Relaxed structures from a DFT study of rutile TiO2 with 2 La for Ti and 1 O vacancy in 8 formula units; lowest arrangement found, (110) film at 0% biaxial strain

They can include metastable forms, forms that only their symmetry keeps from distorting, and reference structures, such as a clean host or a free molecule. Many lattices were held, and may come from another functional. Learned potentials proposed many of the starting structures, and made any amorphous part.

A crystal, started in the rutile structure (2 La, 15 O and 6 Ti atoms), relaxed in PBEsol while clamped as a (110) film:
23
Lattice="5.6827 5.6681 0.3095 4.4901 -4.4679 0.0057 -5.2877 -0.7955 -6.2371" pbc="T T T"
O 1.255 -3.168 -6.103
Ti 0.256 0.353 -5.966
O -1.34 3.083 -6.007
O 1.517 1.666 -5.787
Ti 2.243 -2.192 -4.782
O 0.644 -1.018 -4.608
O -1.086 0.683 -4.586
O 1.537 4.119 -4.519
O 3.853 1.294 -4.3
Ti 2.544 2.602 -4.256
Ti -0.676 -0.658 -3.222
O 2.782 -1.619 -3.081
O 3.792 3.672 -3.001
La 4.564 -0.197 -2.672
O 1.724 2.191 -2.632
O 3 -3.934 -1.955
O 0.549 -1.176 -1.884
Ti 2.073 -2.358 -1.483
Ti 2.942 2.952 -1.294
O 4.337 1.615 -1.118
O 6.266 -0.007 -1.044
O 3.238 -1.668 -0.386
La 4.753 -3.865 -0.236

A crystal, started in the rutile structure (2 La, 15 O and 6 Ti atoms), relaxed in r2SCAN+rVV10 while clamped as a (110) film:
23
Lattice="5.5548 5.4917 0.376 4.5133 -4.4519 -0.0178 -5.2465 -0.7568 -6.403" pbc="T T T"
O 1.276 -3.214 -6.25
O 3.141 -1.387 -6.135
Ti 0.245 0.28 -6.099
O 1.52 1.565 -5.907
Ti 2.245 -2.224 -4.914
O 0.622 -1.079 -4.733
O -1.074 0.664 -4.699
O 1.442 3.942 -4.552
O 3.798 1.246 -4.381
Ti 2.408 2.436 -4.205
Ti -0.659 -0.65 -3.313
O 2.752 -1.644 -3.228
O 3.65 3.535 -2.996
La 4.502 -0.225 -2.676
O 1.645 2.004 -2.584
O 3.025 -3.935 -2.062
O 0.551 -1.205 -1.972
Ti 2.101 -2.348 -1.583
Ti 2.873 2.858 -1.24
O 4.309 1.576 -1.085
O 6.214 -0.095 -1.04
O 3.318 -1.574 -0.628
La 4.71 -3.946 -0.264

A crystal, started in the rutile structure (2 La, 15 O and 6 Ti atoms), relaxed in LDA while clamped as a (110) film:
23
Lattice="5.5447 5.4749 0.369 4.4758 -4.4092 -0.0103 -5.227 -0.7637 -6.292" pbc="T T T"
O 1.253 -3.175 -6.131
Ti 0.233 0.298 -5.989
O 1.499 1.583 -5.796
Ti 2.224 -2.191 -4.827
O 0.623 -1.051 -4.645
O -1.078 0.663 -4.608
O 1.45 3.951 -4.485
O 3.759 1.206 -4.295
Ti 2.414 2.444 -4.165
Ti -0.66 -0.653 -3.25
O 2.729 -1.621 -3.146
O 3.657 3.508 -2.968
La 4.487 -0.242 -2.625
O 1.622 2.047 -2.555
O 2.987 -3.898 -2.009
O 0.551 -1.173 -1.923
Ti 2.078 -2.329 -1.527
Ti 2.867 2.85 -1.244
O 4.271 1.549 -1.073
O 6.189 -0.069 -1.015
O 3.307 -1.602 -0.553
La 4.682 -3.872 -0.254
O 3.874 3.796 0.252
